Relaxed point defects in C5H4O2N4 (P-1)

Each is one defect in a periodic cell, named by the atoms that it adds and removes. Nearby atoms may have rearranged, and its site needn't be the most stable one. Unless it was free, the lattice is the bulk crystal's, which may come from another functional.

B in place of one C atom (BC39H32N32O16, charge -1), loosely relaxed in r2SCAN+rVV10:
120
Lattice="-5.779 7.8932 -0.0346 -2.1896 -2.4078 -10.9454 -8.8651 -7.5357 0.1986" pbc="T T T"
H -6.133 -0.745 -10.52
H -7.069 0.781 -10.528
H -8.47 -6.909 -10.289
H -13.343 -0.561 -10.297
H -5.334 0.792 -10.168
O -7.65 -2.459 -10.014
C -6.262 0.226 -10.044
H -12.52 0.962 -9.945
O -15.033 -2.244 -9.79
C -13.461 0.416 -9.825
N -9.841 0.121 -9.714
N -11.528 -7.589 -9.535
N -8.124 -3.477 -9.457
N -6.645 4.253 -9.499
C -2.822 -1.149 -9.379
C -10.036 -0.98 -9.384
O -6.04 3.182 -9.39
O -7.481 -4.531 -9.305
C -9.442 -3.421 -8.994
C -3.028 -2.477 -8.976
C -10.287 -2.304 -8.98
C -7.985 4.302 -9.043
C -6.538 0.043 -8.607
N -10.076 -4.479 -8.45
N -8.612 3.222 -8.537
N -4.194 -2.931 -8.423
N -11.464 -2.691 -8.426
C -13.768 0.244 -8.387
H -5.005 -2.303 -8.196
H -7.78 1.774 -8.206
C -9.822 3.641 -8.168
C -11.284 -4.001 -8.11
H -9.231 -5.968 -8.012
H -12.653 -1.502 -7.98
H -10.87 1.824 -7.955
H -12.427 -5.781 -7.888
N -7.281 0.906 -7.865
N -6.073 -0.951 -7.846
N -8.753 -6.824 -7.627
N -13.283 -0.742 -7.613
H -6.036 -4.627 -7.455
C -10.828 2.807 -7.479
C -12.302 -4.811 -7.397
H -13.257 -4.29 -7.352
C -6.539 -0.699 -6.606
C -7.301 0.462 -6.576
O -2.828 -0.938 -6.501
H -11.967 -5.008 -6.373
O -10.006 -0.771 -6.391
H -10.524 2.652 -6.438
C -8.825 -7.233 -6.297
B -13.766 -0.562 -6.271
N -6.756 4.039 -6.253
N -8.228 -3.688 -6.102
O -5.462 -2.48 -5.682
N -6.242 -1.532 -5.504
C -7.981 1.112 -5.538
O -12.615 -2.415 -5.352
N -3.346 -0.671 -5.406
C -7.328 4.6 -5.41
C -9.579 -6.553 -5.349
C -8.841 -3.173 -5.258
N -10.577 -0.525 -5.315
N -13.456 -1.506 -5.164
O -4.149 0.254 -5.212
O -11.369 0.416 -5.14
N -8.561 1.655 -4.688
N -10.206 -6.05 -4.5
H -4.782 2.949 -4.499
H -6.393 -4.844 -4.421
O -6.781 -1.266 -4.416
C -8.009 5.246 -4.37
C -3.011 -1.501 -4.308
C -9.545 -2.531 -4.231
C -10.304 -1.368 -4.214
O -14.035 -1.371 -4.059
H -3.501 2.333 -3.451
C -4.479 2.812 -3.455
C -6.059 -4.959 -3.384
H -10.858 2.459 -3.423
N -3.476 -1.268 -3.062
N -8.016 4.792 -3.08
N -10.783 -1.12 -2.976
H -4.418 3.809 -3.012
H -5.991 -3.96 -2.946
N -9.587 -2.981 -2.941
H -4.56 0.05 -2.691
C -5.495 2.01 -2.748
H -7.518 3.924 -2.744
C -7.056 -5.758 -2.643
H -9.101 -3.849 -2.598
H -11.897 0.173 -2.616
N -5.36 0.688 -2.452
N -12.695 0.816 -2.368
N -6.698 2.449 -2.377
C -2.996 -2.255 -2.302
N -8.246 -5.307 -2.248
C -10.334 -2.115 -2.208
C -6.531 0.255 -1.893
C -7.339 1.38 -1.862
C -13.852 0.395 -1.772
C -8.875 -6.367 -1.703
O -9.289 2.509 -1.55
C -6.756 -1.077 -1.512
O -10.808 -5.224 -1.366
N -8.682 1.439 -1.42
C -14.079 -0.92 -1.338
N -10.207 -6.296 -1.237
N -6.928 -2.187 -1.212
N -5.405 5.533 -1.156
C -3.279 -2.45 -0.866
O -1.83 0.215 -0.925
O -9.172 0.405 -0.936
C -10.621 -2.28 -0.769
H -4.184 -3.054 -0.749
H -11.563 -2.823 -0.64
H -3.459 -1.488 -0.387
H -8.237 4.918 -0.406
H -9.832 -2.846 -0.27
H -10.73 -1.304 -0.297

B in place of one C atom (BC39H32N32O16, charge +1), loosely relaxed in r2SCAN+rVV10:
120
Lattice="-5.779 7.8932 -0.0346 -2.1896 -2.4078 -10.9454 -8.8651 -7.5357 0.1986" pbc="T T T"
H -6.03 -0.799 -10.456
H -7.001 0.706 -10.495
H -13.321 -0.68 -10.308
H -8.681 -7.177 -10.208
H -5.269 0.762 -10.133
H -12.709 0.968 -10.127
C -6.185 0.178 -9.997
O -7.56 -2.645 -9.896
C -13.529 0.291 -9.859
O -14.895 -2.339 -9.778
N -9.803 -0.038 -9.697
N -11.257 -7.611 -9.465
N -6.55 4.161 -9.518
N -8.054 -3.656 -9.374
C -9.977 -1.14 -9.366
O -5.972 3.075 -9.416
C -2.615 -1.172 -9.342
O -7.451 -4.723 -9.192
C -7.89 4.245 -9.071
C -2.882 -2.496 -8.964
C -9.4 -3.586 -8.944
C -10.205 -2.46 -8.945
C -6.461 0.015 -8.557
N -8.547 3.182 -8.567
N -10.042 -4.643 -8.397
N -11.376 -2.88 -8.37
N -4.049 -2.91 -8.383
C -13.548 0.166 -8.394
H -7.761 1.704 -8.188
C -9.723 3.653 -8.157
H -4.839 -2.261 -8.138
H -12.133 -2.202 -8.123
H -9.267 -6.011 -8.017
C -11.25 -4.194 -8.04
H -10.832 1.876 -7.911
H -12.351 -5.974 -7.816
N -5.952 -0.947 -7.782
N -7.263 0.84 -7.834
N -8.629 -6.797 -7.591
N -12.9 -0.637 -7.646
H -13.25 -4.496 -7.357
H -5.925 -4.532 -7.39
C -10.738 2.857 -7.435
C -12.279 -4.99 -7.346
O -10.267 -0.774 -6.553
C -6.452 -0.718 -6.551
C -7.284 0.397 -6.542
O -2.446 -0.901 -6.416
H -10.409 2.709 -6.4
C -8.493 -7.013 -6.319
H -11.986 -5.152 -6.303
B -13.133 -0.285 -6.21
N -6.846 3.813 -6.195
N -8.28 -3.501 -6.122
O -5.343 -2.48 -5.632
O -12.887 -2.559 -5.506
N -6.147 -1.554 -5.452
N -10.857 -0.621 -5.498
C -8.068 0.962 -5.526
C -9.302 -6.353 -5.373
N -3.101 -0.676 -5.38
O -11.922 0.223 -5.432
C -7.389 4.418 -5.362
C -8.866 -2.968 -5.27
N -13.53 -1.516 -5.307
O -3.894 0.268 -5.246
N -8.766 1.389 -4.696
N -9.972 -5.883 -4.545
H -4.883 2.893 -4.514
H -6.42 -4.561 -4.397
O -6.717 -1.322 -4.37
C -9.602 -2.33 -4.26
C -2.92 -1.548 -4.287
O -14.289 -1.346 -4.347
C -10.516 -1.25 -4.334
C -8.026 5.129 -4.333
H -3.58 2.285 -3.476
C -4.563 2.753 -3.476
C -6.124 -4.718 -3.353
H -10.944 2.655 -3.374
N -3.396 -1.27 -3.052
N -11.071 -1.017 -3.122
N -9.638 -2.724 -2.977
H -4.512 3.744 -3.017
N -8.099 4.685 -3.048
H -6.016 -3.731 -2.898
C -5.558 1.931 -2.763
H -4.57 0.004 -2.672
H -12.073 0.429 -2.662
H -7.634 3.804 -2.702
C -7.163 -5.487 -2.639
H -9.111 -3.585 -2.585
N -5.393 0.618 -2.445
N -12.841 1.077 -2.401
N -6.768 2.355 -2.397
C -3.009 -2.29 -2.284
C -10.531 -1.91 -2.301
N -8.346 -5.023 -2.232
C -6.552 0.174 -1.867
C -7.384 1.286 -1.857
C -14.002 0.661 -1.806
C -8.995 -6.086 -1.704
O -9.342 2.406 -1.536
O -10.925 -4.931 -1.389
C -6.77 -1.145 -1.445
C -14.242 -0.666 -1.412
N -8.723 1.344 -1.402
N -5.547 5.764 -1.29
N -10.33 -6.006 -1.236
N -6.953 -2.238 -1.089
C -10.852 -2.07 -0.877
O -9.201 0.314 -0.892
O -1.955 0.514 -0.917
H -11.744 -2.699 -0.78
C -3.3 -2.444 -0.845
H -4.246 -2.982 -0.719
H -3.409 -1.463 -0.381
H -11.074 -1.099 -0.433
H -8.293 4.879 -0.378
H -10.032 -2.556 -0.344

B in place of one C atom (BC39H32N32O16, atomic moments summing to 0.7 μB), loosely relaxed in r2SCAN+rVV10:
120
Lattice="-5.779 7.8932 -0.0346 -2.1896 -2.4078 -10.9454 -8.8651 -7.5357 0.1986" pbc="T T T"
H -7.016 0.7 -10.476
H -6.035 -0.797 -10.445
H -13.289 -0.697 -10.271
H -8.678 -7.224 -10.194
H -5.285 0.766 -10.112
H -12.718 0.968 -10.105
C -6.196 0.175 -9.98
O -7.56 -2.601 -9.921
O -14.953 -2.335 -9.797
C -13.519 0.273 -9.831
N -9.765 0.014 -9.72
N -11.335 -7.625 -9.473
N -6.589 4.164 -9.521
N -8.059 -3.615 -9.403
C -9.947 -1.077 -9.357
O -5.995 3.085 -9.412
C -2.677 -1.189 -9.348
O -7.457 -4.686 -9.242
C -7.927 4.236 -9.067
C -9.398 -3.535 -8.959
C -2.93 -2.514 -8.965
C -10.184 -2.393 -8.929
N -8.574 3.17 -8.555
C -6.476 -0.001 -8.542
N -10.049 -4.589 -8.423
N -4.093 -2.935 -8.381
C -13.556 0.16 -8.36
N -11.352 -2.795 -8.341
H -7.769 1.688 -8.164
H -4.883 -2.287 -8.131
H -12.096 -2.086 -8.066
C -9.756 3.63 -8.147
H -9.215 -6.054 -8.013
C -11.239 -4.119 -8.041
H -10.856 1.845 -7.887
H -12.34 -5.9 -7.816
N -5.973 -0.969 -7.772
N -7.267 0.829 -7.813
N -8.612 -6.816 -7.583
N -12.909 -0.651 -7.609
H -5.953 -4.563 -7.366
H -13.239 -4.424 -7.352
C -10.764 2.83 -7.421
C -12.268 -4.917 -7.344
O -10.198 -0.63 -6.584
C -6.465 -0.738 -6.537
C -7.286 0.383 -6.521
O -2.527 -0.916 -6.44
H -10.428 2.68 -6.389
C -8.504 -7.036 -6.29
H -11.971 -5.077 -6.302
N -8.263 -3.483 -6.154
B -13.135 -0.271 -6.171
N -6.828 3.862 -6.218
O -5.333 -2.492 -5.627
O -12.877 -2.555 -5.475
N -10.827 -0.519 -5.516
O -11.922 0.316 -5.459
C -8.032 0.977 -5.494
C -9.322 -6.382 -5.362
N -6.14 -1.568 -5.439
N -3.145 -0.678 -5.386
C -7.371 4.456 -5.377
C -8.898 -2.956 -5.329
N -13.497 -1.502 -5.258
O -3.934 0.267 -5.233
N -8.679 1.463 -4.657
N -10.011 -5.924 -4.539
H -4.858 2.918 -4.493
H -6.436 -4.631 -4.413
C -10.536 -1.248 -4.389
C -9.646 -2.328 -4.332
C -2.929 -1.54 -4.29
O -14.245 -1.342 -4.283
O -6.685 -1.322 -4.349
C -8.016 5.15 -4.343
H -3.555 2.304 -3.461
C -4.539 2.772 -3.456
C -6.129 -4.792 -3.374
H -10.945 2.59 -3.405
N -11.074 -1.012 -3.167
N -3.402 -1.274 -3.052
N -8.078 4.698 -3.059
N -9.686 -2.735 -3.022
H -4.484 3.763 -2.998
H -6.03 -3.806 -2.912
C -7.159 -5.57 -2.656
H -4.558 0.015 -2.673
H -12.077 0.322 -2.723
C -5.535 1.949 -2.746
H -7.605 3.822 -2.713
H -9.171 -3.563 -2.633
C -10.548 -1.931 -2.352
N -5.375 0.633 -2.439
N -12.837 0.99 -2.431
N -6.743 2.373 -2.376
C -2.999 -2.291 -2.288
N -8.329 -5.094 -2.228
C -6.536 0.188 -1.865
C -13.992 0.584 -1.821
C -7.363 1.301 -1.845
C -8.978 -6.155 -1.702
C -6.742 -1.136 -1.454
O -9.321 2.418 -1.529
C -14.241 -0.737 -1.417
N -8.703 1.357 -1.389
O -10.902 -4.998 -1.345
N -5.562 5.703 -1.269
N -10.306 -6.074 -1.219
N -6.898 -2.236 -1.106
C -10.876 -2.08 -0.921
O -9.175 0.329 -0.873
O -1.931 0.438 -0.909
H -11.765 -2.707 -0.805
C -3.287 -2.453 -0.85
H -4.232 -2.99 -0.723
H -11.087 -1.105 -0.481
H -10.052 -2.556 -0.384
H -3.393 -1.474 -0.381
H -8.278 4.867 -0.389

B in place of one C atom (BC39H32N32O16, charge +2, atomic moments summing to 0.8 μB), loosely relaxed in r2SCAN+rVV10:
120
Lattice="-5.779 7.8932 -0.0346 -2.1896 -2.4078 -10.9454 -8.8651 -7.5357 0.1986" pbc="T T T"
H -8.173 -7.093 -10.734
H -13.261 -0.854 -10.708
H -7.118 0.54 -10.458
H -6.057 -0.911 -10.42
C -13.293 0.123 -10.221
H -12.275 0.53 -10.231
H -5.38 0.696 -10.144
C -6.259 0.065 -9.978
O -7.445 -2.772 -9.85
O -15.16 -2.373 -9.88
N -9.667 -0.074 -9.796
N -6.756 4.107 -9.602
O -6.13 3.043 -9.528
N -11.612 -7.705 -9.354
N -8.018 -3.779 -9.399
C -9.835 -1.157 -9.402
O -7.493 -4.894 -9.283
C -2.911 -1.293 -9.295
C -8.078 4.135 -9.103
C -9.366 -3.635 -8.993
C -3.112 -2.639 -8.959
C -10.109 -2.465 -8.972
C -13.727 -0.031 -8.832
H -9.455 -6.291 -8.635
N -8.671 3.045 -8.572
N -10.087 -4.679 -8.528
N -11.317 -2.841 -8.457
C -6.492 -0.081 -8.53
N -4.238 -3.1 -8.343
H -12.098 -2.17 -8.264
N -8.978 -7.151 -8.246
C -11.271 -4.172 -8.188
H -7.816 1.595 -8.173
H -5.019 -2.455 -8.07
C -9.854 3.468 -8.12
N -13.23 -0.893 -7.952
H -13.347 -4.548 -7.882
H -12.286 -5.971 -7.755
N -7.271 0.766 -7.803
H -10.9 1.654 -7.802
N -5.939 -1.004 -7.741
C -12.376 -4.906 -7.535
C -10.817 2.65 -7.36
H -6.018 -4.767 -7.281
C -9.145 -7.541 -6.997
C -13.962 -0.637 -6.84
O -10.163 -0.759 -6.471
C -6.367 -0.724 -6.494
C -7.214 0.383 -6.496
H -12.33 -4.756 -6.449
H -10.451 2.523 -6.335
N -7.071 4.327 -6.263
N -8.2 -3.575 -6.033
O -2.474 -0.211 -5.901
B -9.944 -7.434 -5.672
N -13.939 -1.082 -5.567
O -5.13 -2.393 -5.548
C -7.912 1.023 -5.462
N -5.95 -1.477 -5.371
N -10.728 -0.48 -5.402
O -11.572 0.418 -5.26
C -7.579 4.776 -5.318
C -8.798 -2.997 -5.216
N -10.023 -5.891 -5.024
O -13.271 -1.924 -5.02
O -14.907 -0.382 -4.782
N -3.123 -0.153 -4.686
N -8.509 1.557 -4.616
H -6.438 -4.667 -4.494
C -10.394 -1.256 -4.261
O -6.415 -1.161 -4.261
C -9.535 -2.348 -4.215
H -4.434 2.746 -4.242
C -8.143 5.35 -4.157
O -10.524 -5.745 -3.977
C -3.047 -1.221 -3.962
C -6.088 -4.818 -3.467
H -10.906 2.563 -3.54
C -4.524 2.992 -3.177
N -10.932 -1.011 -3.05
H -4.82 4.035 -3.072
H -5.973 -3.83 -3.011
N -8.113 4.774 -2.997
N -9.578 -2.753 -2.906
H -11.981 0.293 -2.757
C -7.089 -5.601 -2.715
N -3.497 -1.162 -2.663
H -3.557 2.838 -2.694
C -5.532 2.118 -2.559
H -9.054 -3.581 -2.524
N -12.763 0.956 -2.493
H -7.284 3.38 -2.528
H -4.517 0.221 -2.319
N -6.799 2.457 -2.296
N -8.247 -5.125 -2.25
C -10.432 -1.939 -2.23
N -5.369 0.827 -2.212
C -3.028 -2.227 -2.068
C -13.899 0.549 -1.859
C -6.558 0.316 -1.754
C -7.445 1.364 -1.81
C -8.882 -6.187 -1.706
O -9.42 2.45 -1.676
C -14.19 -0.783 -1.528
N -8.809 1.399 -1.457
N -5.589 5.645 -1.478
C -6.739 -1.031 -1.395
N -10.19 -6.1 -1.171
O -10.757 -4.999 -1.216
N -6.873 -2.153 -1.121
O -9.281 0.374 -0.949
O -1.834 0.4 -0.913
C -10.79 -2.103 -0.809
H -11.691 -2.72 -0.721
C -3.158 -2.53 -0.647
H -4.072 -3.123 -0.502
H -11.015 -1.132 -0.368
H -9.989 -2.596 -0.254
H -8.094 4.768 -0.32
H -3.281 -1.608 -0.077

As in place of one O atom (AsC40H32N32O15, charge -1), loosely relaxed in r2SCAN+rVV10:
120
Lattice="-5.779 7.8932 -0.0346 -2.1896 -2.4078 -10.9454 -8.8651 -7.5357 0.1986" pbc="T T T"
H -6.851 0.554 -10.524
H -8.879 -6.831 -10.395
H -5.902 -0.951 -10.438
H -13.862 -0.545 -10.429
H -12.905 0.911 -10.191
O -8.179 -1.932 -10.07
H -5.141 0.611 -10.066
O -14.997 -2.464 -9.962
C -6.062 0.026 -9.984
C -13.876 0.449 -9.98
N -11.422 -7.744 -9.562
N -6.601 4.049 -9.613
N -10.479 0.342 -9.547
O -5.982 2.978 -9.488
N -8.406 -3.034 -9.41
C -2.715 -1.309 -9.411
C -10.538 -0.794 -9.277
As -7.15 -4.284 -9.1
C -7.905 4.13 -9.096
C -9.717 -3.167 -8.955
C -2.92 -2.625 -8.979
C -10.65 -2.14 -8.923
C -6.416 -0.145 -8.563
C -14.067 0.323 -8.519
N -8.497 3.078 -8.488
N -10.239 -4.305 -8.425
N -4.024 -3.037 -8.288
N -11.767 -2.705 -8.347
H -7.664 1.599 -8.212
H -9.45 -5.781 -8.058
H -12.593 -2.133 -8.088
C -11.481 -3.988 -8.048
H -4.828 -2.403 -8.045
C -9.645 3.542 -8.005
N -7.189 0.725 -7.861
H -12.406 -5.884 -7.825
N -5.966 -1.122 -7.771
N -13.579 -0.661 -7.769
N -8.972 -6.671 -7.722
H -10.747 1.779 -7.578
C -12.4 -4.904 -7.339
H -13.413 -4.504 -7.306
C -10.556 2.764 -7.144
H -5.717 -4.6 -6.937
C -7.242 0.303 -6.563
C -6.472 -0.851 -6.548
O -2.744 -0.888 -6.546
C -13.96 -0.387 -6.5
C -8.938 -7.109 -6.428
O -10.086 -0.779 -6.376
N -6.682 4.073 -6.366
H -12.054 -5.053 -6.31
H -10.082 2.61 -6.167
N -8.251 -3.744 -6.004
O -5.368 -2.578 -5.558
O -12.833 -2.162 -5.612
C -7.909 0.976 -5.535
C -7.282 4.603 -5.52
C -9.6 -6.492 -5.364
N -6.177 -1.64 -5.419
N -13.634 -1.221 -5.425
N -3.283 -0.664 -5.447
N -10.647 -0.516 -5.295
C -8.861 -3.146 -5.213
O -4.098 0.253 -5.242
O -11.434 0.434 -5.123
N -8.477 1.554 -4.698
H -4.799 3.022 -4.591
N -10.188 -5.997 -4.487
C -7.968 5.217 -4.468
C -2.954 -1.518 -4.375
H -6.304 -4.706 -4.307
O -6.733 -1.351 -4.342
O -14.18 -0.985 -4.318
C -9.56 -2.486 -4.2
C -10.352 -1.347 -4.193
H -3.468 2.412 -3.591
C -4.452 2.878 -3.562
C -6.011 -4.866 -3.264
H -10.813 2.546 -3.279
N -7.977 4.732 -3.194
N -3.409 -1.301 -3.123
H -4.385 3.869 -3.104
N -10.817 -1.087 -2.952
N -9.563 -2.909 -2.898
H -7.475 3.856 -2.863
H -5.954 -3.884 -2.787
C -5.427 2.052 -2.82
H -4.435 0.122 -2.716
C -7.033 -5.686 -2.584
H -9.069 -3.772 -2.553
H -11.885 0.238 -2.606
N -5.233 0.749 -2.472
N -6.639 2.454 -2.454
C -2.931 -2.312 -2.397
N -12.682 0.878 -2.357
N -8.231 -5.246 -2.202
C -10.325 -2.054 -2.174
C -6.373 0.29 -1.873
C -7.233 1.378 -1.885
C -13.851 0.433 -1.81
C -8.873 -6.33 -1.718
O -9.229 2.433 -1.588
C -14.093 -0.9 -1.452
O -10.826 -5.204 -1.39
C -6.533 -1.026 -1.423
N -8.561 1.396 -1.43
N -10.212 -6.273 -1.273
N -5.417 5.527 -1.347
N -6.623 -2.132 -1.059
C -3.177 -2.528 -0.964
O -1.833 0.224 -0.988
O -8.998 0.355 -0.899
H -4.088 -3.123 -0.835
C -10.595 -2.215 -0.733
H -11.506 -2.805 -0.589
H -3.328 -1.57 -0.466
H -8.138 4.82 -0.523
H -10.755 -1.239 -0.276
H -9.774 -2.732 -0.232

As in place of one O atom (AsC40H32N32O15, charge +1), loosely relaxed in r2SCAN+rVV10:
120
Lattice="-5.779 7.8932 -0.0346 -2.1896 -2.4078 -10.9454 -8.8651 -7.5357 0.1986" pbc="T T T"
H -6.538 -0.689 -10.804
H -7.464 0.846 -10.679
H -5.698 0.827 -10.505
H -8.703 -7.012 -10.404
H -13.453 -0.588 -10.397
C -6.618 0.272 -10.297
O -7.921 -2.41 -10.092
H -12.741 1.004 -10.121
C -13.633 0.391 -9.954
O -14.939 -2.311 -9.837
N -11.358 -7.524 -9.56
N -10.137 0.167 -9.608
N -8.329 -3.422 -9.5
N -6.589 4.221 -9.509
O -7.676 -4.467 -9.362
C -2.682 -1.092 -9.437
C -10.289 -0.944 -9.299
O -6.016 3.141 -9.344
C -2.947 -2.42 -9.069
C -7.939 4.331 -9.091
C -9.627 -3.377 -8.946
C -10.471 -2.278 -8.906
C -6.718 0.059 -8.844
N -4.164 -2.837 -8.601
N -8.633 3.271 -8.633
H -4.988 -2.171 -8.503
C -13.871 0.248 -8.505
N -10.201 -4.454 -8.369
H -11.057 1.992 -8.39
C -9.85 3.726 -8.356
N -11.6 -2.74 -8.293
H -7.935 1.716 -8.283
N -6.059 -0.894 -8.166
H -9.319 -5.897 -8.084
C -11.409 -4.048 -7.971
H -12.406 -2.111 -8.047
N -7.422 0.845 -8.01
H -12.521 -5.831 -7.774
C -10.932 2.894 -7.783
N -8.798 -6.747 -7.734
H -6.108 -4.471 -7.73
N -13.398 -0.726 -7.725
C -12.391 -4.879 -7.25
H -13.351 -4.373 -7.155
C -6.346 -0.669 -6.861
H -10.653 2.545 -6.78
C -7.207 0.42 -6.713
C -13.818 -0.43 -6.477
C -8.779 -7.148 -6.43
O -2.61 -0.861 -6.448
H -12.01 -5.111 -6.251
O -9.831 -0.962 -6.261
N -6.673 4.069 -6.283
N -5.63 -1.357 -5.915
N -7.653 -3.545 -5.589
C -7.798 0.991 -5.584
O -12.72 -2.188 -5.532
C -9.381 -6.421 -5.394
N -13.509 -1.246 -5.364
C -7.262 4.571 -5.413
N -3.069 -0.567 -5.33
As -5.76 -3.036 -5.22
N -10.436 -0.6 -5.24
O -11.214 0.355 -5.159
O -3.679 0.473 -5.067
C -8.461 -3.026 -4.886
N -8.34 1.436 -4.65
N -9.88 -5.786 -4.554
O -6.202 -1.396 -4.549
H -4.734 3.104 -4.532
C -7.961 5.19 -4.367
C -2.884 -1.502 -4.278
O -14.05 -0.968 -4.278
C -10.207 -1.386 -4.063
C -9.351 -2.502 -3.995
H -11.599 2.428 -3.977
H -3.422 2.583 -3.466
C -4.432 2.991 -3.485
N -8.039 4.701 -3.094
N -3.361 -1.269 -3.037
H -4.452 3.983 -3.028
C -5.967 -5.157 -2.901
N -10.812 -1.177 -2.905
H -6.154 -4.085 -2.798
H -4.38 0.178 -2.805
C -5.39 2.109 -2.79
N -9.492 -2.957 -2.698
H -7.525 3.838 -2.747
N -5.2 0.78 -2.568
H -12.079 0.023 -2.398
H -10.817 2.503 -2.407
N -6.594 2.485 -2.361
C -7.106 -5.887 -2.329
H -9.022 -3.829 -2.317
C -2.973 -2.313 -2.301
C -10.35 -2.144 -2.067
N -12.856 0.669 -2.137
N -8.287 -5.37 -2.006
C -6.333 0.274 -2
C -7.174 1.367 -1.883
C -6.531 -1.081 -1.703
C -9.025 -6.417 -1.571
C -14.076 0.298 -1.647
N -6.713 -2.209 -1.48
C -5.514 6.517 -1.48
N -1.508 1.27 -1.365
N -8.494 1.362 -1.392
O -9.106 2.437 -1.389
O -10.91 -5.167 -1.35
N -5.709 5.416 -1.155
O -8.964 0.285 -0.98
C -3.299 -2.519 -0.878
H -4.249 -3.056 -0.793
O -2.063 0.287 -0.848
C -10.747 -2.266 -0.658
H -11.801 -2.56 -0.604
H -3.422 -1.554 -0.388
H -8.306 4.782 -0.417
H -10.657 -1.292 -0.171
H -10.145 -3.012 -0.137

As in place of one O atom (AsC40H32N32O15, charge +3), loosely relaxed in r2SCAN+rVV10:
120
Lattice="-5.779 7.8932 -0.0346 -2.1896 -2.4078 -10.9454 -8.8651 -7.5357 0.1986" pbc="T T T"
H -7.059 0.495 -10.51
H -8.706 -6.942 -10.389
H -13.547 -0.578 -10.432
H -5.852 -0.851 -10.307
H -12.743 0.965 -10.091
O -15.237 -2.297 -9.958
C -13.67 0.396 -9.953
C -6.24 0.085 -9.909
H -5.435 0.834 -9.93
N -9.94 0.092 -9.659
N -6.856 4.2 -9.693
N -11.702 -7.624 -9.594
O -7.642 -2.44 -9.62
O -6.294 3.106 -9.601
C -3.018 -1.195 -9.486
C -10.127 -0.992 -9.271
O -7.595 -4.584 -9.18
N -8.18 -3.498 -9.223
C -8.191 4.277 -9.211
C -3.24 -2.523 -9.085
C -9.532 -3.434 -8.84
C -10.354 -2.31 -8.845
N -8.829 3.21 -8.661
N -4.38 -2.978 -8.451
C -6.686 -0.076 -8.532
C -13.918 0.211 -8.509
H -8.378 2.257 -8.533
N -10.19 -4.513 -8.375
N -11.542 -2.76 -8.35
H -5.188 -2.362 -8.18
C -10.028 3.603 -8.199
C -11.411 -4.085 -8.062
H -12.35 -2.121 -8.136
H -9.401 -5.971 -8.042
N -7.568 0.895 -7.967
H -12.457 -5.904 -7.917
H -11.064 1.784 -7.917
N -13.408 -0.773 -7.76
N -8.898 -6.846 -7.717
N -6.282 -1.012 -7.687
H -13.439 -4.456 -7.531
C -12.458 -4.919 -7.442
H -6.179 -4.649 -7.357
C -10.978 2.77 -7.448
O -2.718 -0.903 -6.733
C -7.694 0.532 -6.732
N -6.491 3.896 -6.61
C -6.885 -0.688 -6.506
C -13.855 -0.541 -6.51
C -8.881 -7.296 -6.429
H -12.23 -5.054 -6.376
O -10.015 -0.767 -6.365
H -10.608 2.613 -6.428
N -8.313 -3.767 -6.006
C -8.302 1.277 -5.699
C -6.992 4.376 -5.678
O -12.718 -2.311 -5.634
N -3.21 -1.007 -5.632
C -9.6 -6.713 -5.373
N -13.533 -1.399 -5.435
N -6.795 -1.113 -5.294
N -10.607 -0.504 -5.295
C -8.885 -3.18 -5.179
O -4.181 -0.136 -5.239
O -11.406 0.432 -5.156
O -5.837 -2.126 -5.026
N -8.708 1.879 -4.79
C -2.874 -1.914 -4.682
C -7.72 4.947 -4.622
N -10.252 -6.279 -4.51
O -14.112 -1.211 -4.345
H -6.333 -4.682 -4.211
C -9.541 -2.471 -4.158
C -10.322 -1.316 -4.176
H -4.668 3.514 -4.187
As -5.212 -0.906 -3.818
N -3.51 -1.801 -3.475
N -7.754 4.507 -3.352
H -10.877 2.384 -3.266
C -6.032 -4.95 -3.191
H -12.103 -4.739 -3.215
C -4.201 3.271 -3.227
N -9.556 -2.867 -2.851
N -10.8 -1.034 -2.944
H -7.01 3.436 -2.773
H -4.056 4.22 -2.701
C -8.699 5.199 -2.671
C -7.109 -5.741 -2.565
H -5.898 -4.026 -2.617
H -12.008 0.169 -2.598
H -9.076 -3.735 -2.494
C -5.094 2.391 -2.456
N -12.821 0.808 -2.378
N -6.417 2.558 -2.337
N -8.293 -5.258 -2.198
C -10.32 -1.99 -2.144
C -14.021 0.402 -1.882
C -9.002 -6.325 -1.774
N -4.764 1.226 -1.846
H -3.784 0.886 -1.677
C -6.933 1.489 -1.68
O -9.089 2.209 -1.746
C -5.458 6.623 -1.702
N -10.347 -6.198 -1.41
O -2.158 0.285 -1.411
C -5.916 0.626 -1.361
N -8.327 1.291 -1.445
N -5.708 5.541 -1.35
O -10.837 -5.071 -1.317
C -8.956 5.046 -1.235
N -6.108 -1.907 -1.077
C -6.018 -0.743 -1.067
H -4.131 -3.359 -1.028
O -8.641 0.205 -0.946
H -8.157 4.462 -0.778
C -10.6 -2.115 -0.7
H -3.243 -1.864 -0.725
H -11.592 -2.555 -0.551
H -9.866 -2.757 -0.208
H -10.609 -1.124 -0.241
